Relaxed structures from a DFT study of an adlayer of acac on Al-terminated RuAl(100)

They can include metastable forms and reference structures, such as a clean host or a free molecule. Learned potentials proposed many of the starting structures, and made any amorphous part.

A slab (Al72C35H49O14Ru54), relaxed in rev-vdW-DF2 with the first 72 atoms held:
224
Lattice="12.6974 0 0 0 12.6974 0 0 0 30" pbc="T T F"
Al 0 0 6
Al 4.233 0 6
Al 8.465 0 6
Al 2.116 2.116 6
Al 6.349 2.116 6
Al 10.581 2.116 6
Al 0 4.233 6
Al 4.233 4.233 6
Al 8.465 4.233 6
Al 2.116 6.349 6
Al 6.349 6.349 6
Al 10.581 6.349 6
Al 0 8.465 6
Al 4.233 8.465 6
Al 8.465 8.465 6
Al 2.116 10.581 6
Al 6.349 10.581 6
Al 10.581 10.581 6
Ru 2.116 0 7.496
Ru 6.349 0 7.496
Ru 10.581 0 7.496
Ru 0 2.116 7.496
Ru 4.233 2.116 7.496
Ru 8.465 2.116 7.496
Ru 2.116 4.233 7.496
Ru 6.349 4.233 7.496
Ru 10.581 4.233 7.496
Ru 0 6.349 7.496
Ru 4.233 6.349 7.496
Ru 8.465 6.349 7.496
Ru 2.116 8.465 7.496
Ru 6.349 8.465 7.496
Ru 10.581 8.465 7.496
Ru 0 10.581 7.496
Ru 4.233 10.581 7.496
Ru 8.465 10.581 7.496
Al 0 0 8.993
Al 4.233 0 8.993
Al 8.465 0 8.993
Al 2.116 2.116 8.993
Al 6.349 2.116 8.993
Al 10.581 2.116 8.993
Al 0 4.233 8.993
Al 4.233 4.233 8.993
Al 8.465 4.233 8.993
Al 2.116 6.349 8.993
Al 6.349 6.349 8.993
Al 10.581 6.349 8.993
Al 0 8.465 8.993
Al 4.233 8.465 8.993
Al 8.465 8.465 8.993
Al 2.116 10.581 8.993
Al 6.349 10.581 8.993
Al 10.581 10.581 8.993
Ru 2.116 0 10.489
Ru 6.349 0 10.489
Ru 10.581 0 10.489
Ru 0 2.116 10.489
Ru 4.233 2.116 10.489
Ru 8.465 2.116 10.489
Ru 2.116 4.233 10.489
Ru 6.349 4.233 10.489
Ru 10.581 4.233 10.489
Ru 0 6.349 10.489
Ru 4.233 6.349 10.489
Ru 8.465 6.349 10.489
Ru 2.116 8.465 10.489
Ru 6.349 8.465 10.489
Ru 10.581 8.465 10.489
Ru 0 10.581 10.489
Ru 4.233 10.581 10.489
Ru 8.465 10.581 10.489
Al 0.006 0.013 11.981
Al 2.11 2.104 11.981
Al 6.355 2.111 11.977
Al 10.598 2.135 11.974
Al 4.235 4.233 11.957
Al 8.471 4.238 11.976
Al 12.688 4.232 11.979
Al 10.584 6.349 11.989
Al 2.114 6.374 11.984
Al 6.348 6.356 11.973
Al 0.002 8.435 11.979
Al 4.217 8.466 11.991
Al 8.461 8.462 11.986
Al 2.136 10.581 11.979
Al 6.342 10.582 11.982
Al 10.574 10.586 11.956
Al 4.236 12.68 11.984
Al 8.451 12.693 11.966
Ru 12.679 10.565 13.437
Ru 10.563 0.022 13.502
Ru 4.237 2.105 13.496
Ru 8.5 2.117 13.463
Ru 12.688 2.127 13.518
Ru 2.144 4.244 13.451
Ru 6.303 4.245 13.492
Ru 4.228 6.333 13.549
Ru 8.478 6.34 13.507
Ru 12.682 6.326 13.538
Ru 2.118 8.488 13.534
Ru 6.316 8.472 13.485
Ru 10.579 8.483 13.525
Ru 8.5 10.588 13.502
Ru 2.143 12.684 13.516
Ru 6.334 12.682 13.517
Ru 10.604 4.238 13.585
Ru 4.227 10.579 13.598
Al 8.402 4.206 14.81
Al 8.442 0.04 14.869
Al 12.695 0.004 14.853
Al 2.124 2.096 14.889
Al 6.374 2.113 14.85
Al 0.14 4.207 14.896
Al 4.186 4.193 14.922
Al 2.099 6.371 14.894
Al 6.365 6.377 14.864
Al 8.441 8.441 14.899
Al 0 8.45 14.901
Al 1.999 10.598 14.891
Al 6.438 10.553 14.862
Al 10.618 10.607 14.874
Al 4.257 0.051 14.98
Al 10.59 2.082 14.977
Al 10.571 6.423 14.951
Al 4.213 8.411 14.972
H 10.72 4.298 16.188
H 4.298 10.584 16.216
O 8.011 4.134 16.63
O 0.514 4.04 16.731
O 2.005 6.462 16.7
O 6.43 6.61 16.739
O 12.58 8.521 16.721
O 6.873 10.493 16.708
O 1.635 10.733 16.733
O 10.741 10.904 16.721
O 8.286 0.298 16.757
O 4.013 3.92 16.778
O 4.346 0.142 16.913
O 10.52 2.044 16.942
C 6.663 2.136 16.897
O 10.498 6.567 16.863
O 4.151 8.33 16.886
C 12.625 12.473 16.901
C 2.185 2.276 16.954
C 8.089 8.405 16.955
C 7.21 3.438 17.337
C 10.569 4.316 17.275
C 4.296 10.579 17.315
H 12.674 0.742 17.433
C 7.543 1.061 17.447
H 5.699 1.991 17.405
C 7.609 9.724 17.409
C 0.992 11.578 17.449
C 11.405 11.783 17.379
H 2.156 1.301 17.474
C 3.36 3.037 17.468
C 1.088 3.151 17.463
C 7.098 7.398 17.474
H 9.028 8.191 17.501
C 10.443 5.609 17.741
C 10.418 3.043 17.778
C 4.184 9.276 17.779
C 4.342 11.871 17.796
C 1.855 6.603 17.954
C 12.64 8.236 17.961
H 5.86 4.682 18.352
H 3.773 5.803 18.412
H 10.693 9.025 18.36
H 9.971 0.091 18.466
C 6.768 4.104 18.597
C 0.874 7.39 18.568
H 8.517 11.197 18.614
C 10.844 12.17 18.707
H 2.403 4.769 18.814
C 2.759 5.808 18.836
C 8.001 10.245 18.755
C 7.494 0.791 18.925
H 4.73 2.147 18.863
H 12.516 2.26 18.945
C 3.844 2.795 18.873
C 0.582 3.05 18.878
H 7.539 4.808 18.927
C 11.66 8.928 18.867
C 1.297 11.62 18.922
C 6.87 7.305 18.961
H 12.022 9.941 19.065
H 6.984 12.532 19.084
C 10.105 2.787 19.231
H 0.114 3.998 19.181
C 10.274 6 19.181
H 6.054 6.613 19.188
C 4.013 8.876 19.216
H 2.153 10.983 19.154
C 4.368 12.256 19.247
H 1.501 12.656 19.243
H 11.547 0.067 19.3
H 9.902 7.027 19.252
H 4.2 7.808 19.336
H 8.65 9.551 19.302
H 10.501 11.308 19.296
H 8.491 0.68 19.369
H 9.041 2.98 19.432
H 6.515 3.413 19.408
H 4.141 3.726 19.375
H 6.635 8.279 19.406
H 7.099 10.441 19.364
H 3.465 0.119 19.515
H 5.208 0.223 19.464
H 6.955 1.567 19.477
H 10.326 1.759 19.524
H 3.099 2.277 19.485
H 7.785 6.954 19.466
H 2.977 9.074 19.538
H 0.453 11.289 19.549
H 1.363 2.786 19.603
H 9.586 5.328 19.709
H 11.248 5.958 19.697
H 0.833 7.336 19.657
H 11.557 8.416 19.831
H 10.684 3.459 19.875
H 2.754 6.159 19.877
H 4.688 9.432 19.882
H 4.434 11.381 19.902

A slab (Al72C40H56O16Ru54), relaxed in rev-vdW-DF2 with the first 72 atoms held:
238
Lattice="12.6974 0 0 0 12.6974 0 0 0 30" pbc="T T F"
Al 0 0 6
Al 4.233 0 6
Al 8.465 0 6
Al 2.116 2.116 6
Al 6.349 2.116 6
Al 10.581 2.116 6
Al 0 4.233 6
Al 4.233 4.233 6
Al 8.465 4.233 6
Al 2.116 6.349 6
Al 6.349 6.349 6
Al 10.581 6.349 6
Al 0 8.465 6
Al 4.233 8.465 6
Al 8.465 8.465 6
Al 2.116 10.581 6
Al 6.349 10.581 6
Al 10.581 10.581 6
Ru 2.116 0 7.496
Ru 6.349 0 7.496
Ru 10.581 0 7.496
Ru 0 2.116 7.496
Ru 4.233 2.116 7.496
Ru 8.465 2.116 7.496
Ru 2.116 4.233 7.496
Ru 6.349 4.233 7.496
Ru 10.581 4.233 7.496
Ru 0 6.349 7.496
Ru 4.233 6.349 7.496
Ru 8.465 6.349 7.496
Ru 2.116 8.465 7.496
Ru 6.349 8.465 7.496
Ru 10.581 8.465 7.496
Ru 0 10.581 7.496
Ru 4.233 10.581 7.496
Ru 8.465 10.581 7.496
Al 0 0 8.993
Al 4.233 0 8.993
Al 8.465 0 8.993
Al 2.116 2.116 8.993
Al 6.349 2.116 8.993
Al 10.581 2.116 8.993
Al 0 4.233 8.993
Al 4.233 4.233 8.993
Al 8.465 4.233 8.993
Al 2.116 6.349 8.993
Al 6.349 6.349 8.993
Al 10.581 6.349 8.993
Al 0 8.465 8.993
Al 4.233 8.465 8.993
Al 8.465 8.465 8.993
Al 2.116 10.581 8.993
Al 6.349 10.581 8.993
Al 10.581 10.581 8.993
Ru 2.116 0 10.489
Ru 6.349 0 10.489
Ru 10.581 0 10.489
Ru 0 2.116 10.489
Ru 4.233 2.116 10.489
Ru 8.465 2.116 10.489
Ru 2.116 4.233 10.489
Ru 6.349 4.233 10.489
Ru 10.581 4.233 10.489
Ru 0 6.349 10.489
Ru 4.233 6.349 10.489
Ru 8.465 6.349 10.489
Ru 2.116 8.465 10.489
Ru 6.349 8.465 10.489
Ru 10.581 8.465 10.489
Ru 0 10.581 10.489
Ru 4.233 10.581 10.489
Ru 8.465 10.581 10.489
Al 4.243 0.005 11.957
Al 2.111 2.107 11.973
Al 6.358 2.114 11.972
Al 10.561 2.108 11.995
Al 4.246 4.226 11.967
Al 8.494 4.226 11.994
Al 12.689 4.232 11.964
Al 10.562 6.349 11.971
Al 2.118 6.353 11.955
Al 6.347 6.352 11.962
Al 4.242 8.46 11.961
Al 8.475 8.48 11.993
Al 12.682 8.467 11.97
Al 2.096 10.579 11.968
Al 6.381 10.579 11.986
Al 10.573 10.595 11.997
Al 8.469 12.694 11.992
Al 12.683 12.689 11.971
Ru 4.233 10.579 13.428
Ru 6.367 0.007 13.514
Ru 4.232 2.1 13.483
Ru 12.693 2.156 13.496
Ru 2.139 4.229 13.489
Ru 6.383 4.231 13.48
Ru 0.031 6.341 13.46
Ru 4.208 6.352 13.464
Ru 8.42 6.356 13.541
Ru 2.111 8.472 13.517
Ru 6.382 8.457 13.518
Ru 12.693 10.53 13.537
Ru 2.139 12.679 13.517
Ru 10.536 0.003 13.57
Ru 8.441 2.1 13.57
Ru 10.583 4.192 13.577
Ru 10.551 8.516 13.552
Ru 8.472 10.602 13.596
Al 0.006 0 14.686
Al 10.605 6.356 14.685
Al 4.26 4.233 14.85
Al 6.248 6.332 14.842
Al 4.249 8.485 14.822
Al 2.181 2.095 14.896
Al 6.302 2.142 14.889
Al 0.052 4.281 14.872
Al 2.144 6.371 14.906
Al 12.688 8.378 14.877
Al 2.208 10.567 14.905
Al 6.298 10.578 14.892
Al 4.268 12.66 14.857
Al 10.519 2.083 14.976
Al 8.452 4.187 14.971
Al 8.45 8.524 15.014
Al 10.568 10.637 15.021
Al 8.398 0.012 15.056
H 0.027 1.823 16.042
H 0.178 10.716 16.145
H 8.636 6.353 16.21
O 0.669 4.248 16.581
O 12.349 8.088 16.644
O 5.893 2.198 16.748
O 6.048 6.138 16.734
O 2.301 6.535 16.731
O 4.471 8.564 16.692
O 4.416 12.451 16.743
O 2.297 1.78 16.774
O 2.427 10.481 16.801
O 8.206 0.068 16.874
O 10.5 2.005 16.875
O 8.488 4.099 16.894
C 4.59 4.197 16.888
C 5.9 10.524 16.915
O 10.643 10.919 16.926
O 8.421 8.587 16.974
C 0.039 1.526 17.103
C 0.223 10.864 17.234
H 11.579 5.965 17.262
C 8.749 6.337 17.301
C 5.046 2.89 17.39
H 3.632 4.442 17.388
C 5.547 5.212 17.427
C 5.256 9.276 17.388
H 10.947 4.346 17.473
H 6.846 10.565 17.47
C 5.077 11.652 17.459
C 1.339 1.474 17.592
C 11.491 1.756 17.675
C 1.507 10.626 17.706
C 11.65 11.05 17.741
C 0.303 4.51 17.805
C 8.714 5.028 17.779
C 8.577 7.609 17.823
C 11.643 5.078 17.908
C 2.158 6.922 17.942
C 12.584 8.006 17.904
C 8.173 0.093 18.173
H 7.78 2.151 18.228
H 8.764 10.738 18.181
H 10.677 8.881 18.332
H 4.193 6.741 18.39
H 4.172 1.384 18.522
H 2.095 3.739 18.475
C 1.058 7.571 18.497
C 4.587 2.373 18.699
H 5.779 7.723 18.74
C 1.168 4.192 18.827
C 11.444 8.28 18.825
C 5.534 8.788 18.775
H 2.584 0.391 18.892
C 7.917 1.272 18.86
C 5.926 5.094 18.867
H 11.34 5.332 18.922
C 3.247 6.583 18.9
C 8.337 11.468 18.876
C 5.062 11.899 18.941
C 1.702 1.029 18.97
H 6.462 4.148 19.029
C 11.251 1.936 19.143
H 11.007 7.31 19.089
C 1.918 10.4 19.134
H 3.848 3.015 19.188
H 9.709 3.806 19.187
C 8.961 4.601 19.189
H 3.17 5.531 19.203
H 6.56 5.917 19.205
H 6.354 9.333 19.243
H 2.721 9.655 19.154
H 7.367 11.109 19.242
C 11.383 11.429 19.166
H 10.766 12.329 19.198
H 5.791 12.696 19.163
C 8.488 7.917 19.298
H 4.088 12.259 19.28
H 0.893 0.455 19.426
H 10.205 1.713 19.387
H 5.451 2.27 19.374
H 11.455 2.986 19.391
H 4.64 8.891 19.41
H 5.046 5.006 19.516
H 8.541 8.996 19.475
H 5.321 11.018 19.53
H 1.954 1.869 19.636
H 1.089 7.662 19.583
H 2.295 11.316 19.603
H 8.091 4.143 19.674
H 7.55 7.541 19.725
H 1.085 10.037 19.745
H 10.829 10.642 19.69
H 12.316 11.616 19.707
H 11.93 1.35 19.768
H 9.312 5.427 19.817
H 3.204 7.189 19.815
H 11.777 8.743 19.764
H 8.964 11.552 19.762
H 9.286 7.428 19.865
C 7.681 1.491 20.263
C 1.118 4.323 20.257
O 7.195 2.585 20.645
H 12.467 6.004 20.605
O 2.07 3.869 20.93
H 11.746 4.418 20.952
C 12.679 5.002 21.006
H 9.028 0.142 21.34
H 7.345 12.281 21.279
C 7.98 0.479 21.36
H 0.274 5.084 22.06
H 7.779 0.967 22.32

A slab (Al72C40H56O16Ru54), relaxed in rev-vdW-DF2 with the first 72 atoms held:
238
Lattice="12.6974 0 0 0 12.6974 0 0 0 30" pbc="T T F"
Al 0 0 6
Al 4.233 0 6
Al 8.465 0 6
Al 2.116 2.116 6
Al 6.349 2.116 6
Al 10.581 2.116 6
Al 0 4.233 6
Al 4.233 4.233 6
Al 8.465 4.233 6
Al 2.116 6.349 6
Al 6.349 6.349 6
Al 10.581 6.349 6
Al 0 8.465 6
Al 4.233 8.465 6
Al 8.465 8.465 6
Al 2.116 10.581 6
Al 6.349 10.581 6
Al 10.581 10.581 6
Ru 2.116 0 7.496
Ru 6.349 0 7.496
Ru 10.581 0 7.496
Ru 0 2.116 7.496
Ru 4.233 2.116 7.496
Ru 8.465 2.116 7.496
Ru 2.116 4.233 7.496
Ru 6.349 4.233 7.496
Ru 10.581 4.233 7.496
Ru 0 6.349 7.496
Ru 4.233 6.349 7.496
Ru 8.465 6.349 7.496
Ru 2.116 8.465 7.496
Ru 6.349 8.465 7.496
Ru 10.581 8.465 7.496
Ru 0 10.581 7.496
Ru 4.233 10.581 7.496
Ru 8.465 10.581 7.496
Al 0 0 8.993
Al 4.233 0 8.993
Al 8.465 0 8.993
Al 2.116 2.116 8.993
Al 6.349 2.116 8.993
Al 10.581 2.116 8.993
Al 0 4.233 8.993
Al 4.233 4.233 8.993
Al 8.465 4.233 8.993
Al 2.116 6.349 8.993
Al 6.349 6.349 8.993
Al 10.581 6.349 8.993
Al 0 8.465 8.993
Al 4.233 8.465 8.993
Al 8.465 8.465 8.993
Al 2.116 10.581 8.993
Al 6.349 10.581 8.993
Al 10.581 10.581 8.993
Ru 2.116 0 10.489
Ru 6.349 0 10.489
Ru 10.581 0 10.489
Ru 0 2.116 10.489
Ru 4.233 2.116 10.489
Ru 8.465 2.116 10.489
Ru 2.116 4.233 10.489
Ru 6.349 4.233 10.489
Ru 10.581 4.233 10.489
Ru 0 6.349 10.489
Ru 4.233 6.349 10.489
Ru 8.465 6.349 10.489
Ru 2.116 8.465 10.489
Ru 6.349 8.465 10.489
Ru 10.581 8.465 10.489
Ru 0 10.581 10.489
Ru 4.233 10.581 10.489
Ru 8.465 10.581 10.489
Al 0 0.006 11.966
Al 4.236 0 11.962
Al 2.118 2.115 11.982
Al 6.353 2.121 11.968
Al 10.574 2.118 11.983
Al -0.001 4.237 11.98
Al 4.242 4.229 11.98
Al 8.49 4.234 11.989
Al 10.568 6.332 11.968
Al 2.115 6.359 11.971
Al 6.34 6.352 11.971
Al 0 8.457 11.969
Al 4.244 8.467 11.975
Al 8.468 8.461 11.979
Al 2.107 10.58 11.963
Al 6.345 10.577 11.984
Al 10.569 10.586 11.959
Al 8.467 12.693 11.982
Ru 6.348 0.016 13.496
Ru 10.568 0.026 13.527
Ru 0.013 2.143 13.51
Ru 4.24 2.096 13.499
Ru 8.449 2.111 13.537
Ru 2.141 4.237 13.515
Ru 6.38 4.23 13.487
Ru 0.035 6.356 13.495
Ru 4.2 6.362 13.489
Ru 2.123 8.496 13.546
Ru 6.387 8.456 13.528
Ru 10.556 8.462 13.513
Ru 0.007 10.551 13.48
Ru 4.195 10.586 13.476
Ru 8.447 10.571 13.534
Ru 2.137 12.684 13.521
Ru 10.588 4.19 13.569
Ru 8.421 6.349 13.55
Al 10.607 6.332 14.702
Al 10.586 10.594 14.736
Al 0.007 12.66 14.74
Al 2.198 2.095 14.918
Al 6.319 2.136 14.897
Al 4.265 4.233 14.882
Al 0.047 4.274 14.89
Al 6.25 6.327 14.855
Al 2.133 6.393 14.941
Al 12.689 8.446 14.884
Al 4.264 8.507 14.851
Al 6.321 10.599 14.869
Al 4.256 12.649 14.894
Al 8.436 12.691 14.923
Al 10.543 2.093 14.965
Al 8.457 4.174 14.963
Al 8.466 8.498 15.023
Al 2.071 10.605 14.985
H 0.103 1.776 16.052
H 8.635 6.285 16.238
O 0.602 4.213 16.611
O 8.205 0.228 16.681
O 6.044 6.145 16.75
O 12.456 8.448 16.669
O 4.59 8.664 16.697
O 1.635 10.862 16.75
O 2.357 1.786 16.797
O 5.928 2.203 16.767
O 2.199 6.629 16.761
O 4.411 12.371 16.789
O 10.584 1.979 16.856
O 8.48 4.028 16.872
C 4.603 4.198 16.924
C 6.077 10.586 16.924
O 8.475 8.517 17
C 0.109 1.429 17.096
H 11.674 6.079 17.251
C 8.733 6.255 17.33
C 5.113 2.905 17.434
C 5.434 9.336 17.379
H 3.648 4.404 17.45
H 10.909 4.518 17.512
C 5.538 5.237 17.463
H 7.021 10.644 17.489
C 5.232 11.693 17.472
H 10.324 11.7 17.45
C 1.407 1.448 17.614
C 11.548 1.666 17.662
C 0.27 4.535 17.833
C 8.675 4.934 17.786
C 8.577 0.057 17.924
C 11.655 5.209 17.928
C 8.613 7.535 17.852
C 12.586 8.253 17.929
H 8.981 10.648 17.87
C 2.061 6.982 17.988
H 3.113 9.332 18.025
C 1.526 10.693 18.043
H 12.276 11.471 18.087
C 9.478 11.589 18.158
H 7.605 1.816 18.378
H 4.114 6.883 18.382
H 10.873 9.468 18.37
H 2.076 3.778 18.482
C 0.966 7.636 18.549
H 4.209 1.467 18.623
H 5.931 7.747 18.682
H 10.757 7.723 18.656
C 5.734 8.82 18.743
C 2.694 10.063 18.717
C 0.385 11.085 18.712
C 8.114 0.971 18.846
C 4.724 2.414 18.781
C 1.149 4.226 18.843
C 11.407 8.598 18.76
C 5.901 5.181 18.918
H 11.369 5.535 18.929
C 3.187 6.66 18.912
H 3.456 10.82 18.93
C 5.41 12.024 18.915
H 6.225 0.073 18.966
H 2.497 0.279 19.009
C 1.772 1.105 19.024
C 11.274 1.682 19.129
H 6.455 4.258 19.127
C 8.855 4.46 19.195
H 3.166 5.598 19.184
H 6.523 6.024 19.221
H 6.584 9.337 19.191
H 9.893 11.515 19.168
H 10.267 2.06 19.315
H 4.063 3.103 19.318
H 9.876 4.079 19.319
C 8.588 7.844 19.333
H 5.616 2.216 19.4
H 4.861 8.948 19.404
H 4.522 12.466 19.376
H 2.235 1.956 19.54
H 8.2 3.617 19.45
H 8.748 8.914 19.515
H 5.745 11.167 19.508
H 11.345 0.666 19.553
H 0.904 0.783 19.599
H 12.022 2.302 19.643
H 5.014 5.123 19.56
H 0.973 7.697 19.638
H 2.437 9.566 19.652
H 3.142 7.236 19.846
H 7.633 7.554 19.788
H 11.638 8.734 19.823
H 8.707 5.259 19.931
H 9.357 7.279 19.872
C 0.111 11.121 20.126
C 8.081 0.987 20.286
C 1.139 4.414 20.27
O 11.669 11.451 20.524
H 8.215 11.562 20.747
H 11.725 4.358 20.833
H 12.423 5.989 20.76
O 7.562 1.972 20.859
O 2.17 4.123 20.912
C 12.635 4.943 21.035
H 2.121 11.287 21.011
C 8.573 12.53 21.132
H 9.672 12.476 21.147
C 1.14 10.836 21.211
H 1.29 9.751 21.341
H 0.164 4.897 22.106
H 0.739 11.232 22.151
H 8.211 12.674 22.157

A slab (Al72C40H56O16Ru54), relaxed in rev-vdW-DF2 with the first 72 atoms held:
238
Lattice="12.6974 0 0 0 12.6974 0 0 0 30" pbc="T T F"
Al 0 0 6
Al 4.233 0 6
Al 8.465 0 6
Al 2.116 2.116 6
Al 6.349 2.116 6
Al 10.581 2.116 6
Al 0 4.233 6
Al 4.233 4.233 6
Al 8.465 4.233 6
Al 2.116 6.349 6
Al 6.349 6.349 6
Al 10.581 6.349 6
Al 0 8.465 6
Al 4.233 8.465 6
Al 8.465 8.465 6
Al 2.116 10.581 6
Al 6.349 10.581 6
Al 10.581 10.581 6
Ru 2.116 0 7.496
Ru 6.349 0 7.496
Ru 10.581 0 7.496
Ru 0 2.116 7.496
Ru 4.233 2.116 7.496
Ru 8.465 2.116 7.496
Ru 2.116 4.233 7.496
Ru 6.349 4.233 7.496
Ru 10.581 4.233 7.496
Ru 0 6.349 7.496
Ru 4.233 6.349 7.496
Ru 8.465 6.349 7.496
Ru 2.116 8.465 7.496
Ru 6.349 8.465 7.496
Ru 10.581 8.465 7.496
Ru 0 10.581 7.496
Ru 4.233 10.581 7.496
Ru 8.465 10.581 7.496
Al 0 0 8.993
Al 4.233 0 8.993
Al 8.465 0 8.993
Al 2.116 2.116 8.993
Al 6.349 2.116 8.993
Al 10.581 2.116 8.993
Al 0 4.233 8.993
Al 4.233 4.233 8.993
Al 8.465 4.233 8.993
Al 2.116 6.349 8.993
Al 6.349 6.349 8.993
Al 10.581 6.349 8.993
Al 0 8.465 8.993
Al 4.233 8.465 8.993
Al 8.465 8.465 8.993
Al 2.116 10.581 8.993
Al 6.349 10.581 8.993
Al 10.581 10.581 8.993
Ru 2.116 0 10.489
Ru 6.349 0 10.489
Ru 10.581 0 10.489
Ru 0 2.116 10.489
Ru 4.233 2.116 10.489
Ru 8.465 2.116 10.489
Ru 2.116 4.233 10.489
Ru 6.349 4.233 10.489
Ru 10.581 4.233 10.489
Ru 0 6.349 10.489
Ru 4.233 6.349 10.489
Ru 8.465 6.349 10.489
Ru 2.116 8.465 10.489
Ru 6.349 8.465 10.489
Ru 10.581 8.465 10.489
Ru 0 10.581 10.489
Ru 4.233 10.581 10.489
Ru 8.465 10.581 10.489
Al 4.253 0.004 11.956
Al 8.467 0.002 11.999
Al 2.123 2.116 11.954
Al 6.365 2.115 11.98
Al 10.558 2.118 11.982
Al 4.249 4.226 11.973
Al 8.487 4.238 11.998
Al 12.685 4.239 11.966
Al 2.103 6.343 11.952
Al 6.364 6.35 11.982
Al 10.571 6.344 12.002
Al 4.238 8.464 11.951
Al 8.46 8.469 11.996
Al 12.679 8.47 11.966
Al 2.091 10.565 11.964
Al 6.37 10.59 11.99
Al 10.566 10.578 11.996
Al 12.686 12.69 11.973
Ru 0.003 2.117 13.44
Ru 4.207 10.589 13.443
Ru 6.362 0.006 13.53
Ru 10.569 0.004 13.538
Ru 4.232 2.093 13.485
Ru 2.123 4.228 13.493
Ru 6.399 4.235 13.493
Ru 0.019 6.328 13.496
Ru 4.184 6.353 13.47
Ru 2.139 8.44 13.51
Ru 6.352 8.47 13.498
Ru 12.681 10.61 13.518
Ru 2.134 12.68 13.478
Ru 8.468 2.112 13.577
Ru 10.575 4.222 13.556
Ru 8.485 6.356 13.618
Ru 10.516 8.461 13.553
Ru 8.469 10.605 13.587
Al 0.019 8.468 14.693
Al 2.117 2.103 14.816
Al 4.255 4.223 14.829
Al 6.239 6.345 14.816
Al 4.247 8.496 14.815
Al 0.057 0.053 14.91
Al 6.32 2.14 14.881
Al 10.636 2.098 14.892
Al 0.028 4.19 14.872
Al 2.104 6.3 14.944
Al 2.098 10.562 14.884
Al 6.284 10.591 14.92
Al 4.242 12.658 14.871
Al 8.432 0.022 15.027
Al 8.496 4.183 15.015
Al 10.705 6.287 14.952
Al 8.357 8.543 14.996
Al 10.604 10.661 14.955
H 10.725 8.498 16.126
H 8.354 6.393 16.233
O 10.818 1.737 16.737
O 2.066 2.007 16.7
O 5.917 2.196 16.74
O 12.608 3.956 16.669
O 5.922 6.2 16.704
O 4.412 8.615 16.669
O 2.106 10.787 16.677
O 2.121 6.166 16.786
O 11.145 6.244 16.831
O 10.878 10.783 16.844
O 4.365 12.456 16.773
O 8.297 0.06 16.854
O 8.602 4.15 16.947
C 4.584 4.184 16.863
O 8.255 8.662 16.904
C 0.182 0.469 16.978
C 5.869 10.547 16.967
C 11.148 8.521 17.137
C 8.471 6.413 17.324
H 0.843 8.627 17.326
C 11.568 0.991 17.428
C 5.061 2.892 17.364
H 3.619 4.362 17.378
C 5.483 5.247 17.396
C 5.146 9.33 17.423
C 1.292 1.364 17.466
C 5.077 11.706 17.503
C 11.326 7.236 17.645
H 2.533 8.27 17.579
C 11.219 9.809 17.644
H 6.795 10.536 17.556
H 0.335 12.254 17.583
C 8.666 5.128 17.812
C 8.428 7.709 17.794
C 0.068 4.144 17.92
C 2.034 10.284 17.878
C 2.046 5.733 17.998
C 1.698 8.854 17.975
C 8.201 0.109 18.149
H 7.763 2.157 18.151
H 8.756 10.742 18.153
H 10.801 3.427 18.355
H 4.161 1.389 18.49
C 1.124 4.833 18.518
H 10.561 12.272 18.497
H 3.843 6.775 18.556
H 2.545 12.117 18.596
C 11.035 0.53 18.736
C 4.56 2.388 18.659
C 7.907 1.296 18.803
C 5.897 5.147 18.828
H 5.573 7.79 18.827
C 5.253 8.839 18.835
C 1.537 1.515 18.941
C 11.765 3.535 18.855
C 2.28 11.127 18.941
C 8.412 11.496 18.868
H 6.581 4.289 18.95
C 2.985 6.3 19.032
H 1.478 8.559 18.999
C 11.676 10.144 19.031
H 12.457 10.914 19.017
C 5.186 12.037 18.958
H 5.972 0.106 19.055
H 10.272 1.207 19.126
H 3.785 3.039 19.073
C 11.685 6.954 19.073
H 12.096 2.545 19.176
H 1.613 2.583 19.185
C 8.939 4.791 19.248
H 6.395 6.054 19.182
C 8.546 8.125 19.23
H 2.485 1.076 19.258
H 11.61 5.892 19.282
H 0.024 7.251 19.285
H 9.389 8.82 19.349
H 4.266 8.89 19.32
H 7.487 11.146 19.342
H 5.392 2.314 19.378
H 8.975 3.711 19.398
H 5.954 9.417 19.438
H 4.278 12.448 19.399
H 11.814 0.321 19.477
H 5.058 4.896 19.482
H 12.078 9.266 19.535
H 0.78 1.032 19.561
H 1.157 4.75 19.608
H 9.886 5.236 19.564
H 7.655 8.67 19.557
H 10.844 10.528 19.641
H 5.471 11.177 19.566
H 3.308 5.511 19.721
H 2.478 7.051 19.653
H 9.133 11.596 19.688
H 11.67 4.111 19.784
H 11.033 7.504 19.762
H 8.171 5.189 19.922
H 8.692 7.269 19.896
C 7.668 1.55 20.2
C 2.336 10.991 20.372
O 7.169 2.647 20.55
H 2.718 8.899 20.871
H 1 9.343 20.925
C 2.017 9.708 21.129
O 2.684 11.982 21.051
H 9.038 0.225 21.275
C 7.99 0.561 21.31
H 7.354 12.362 21.253
H 2.11 9.92 22.2
H 7.802 1.061 22.267
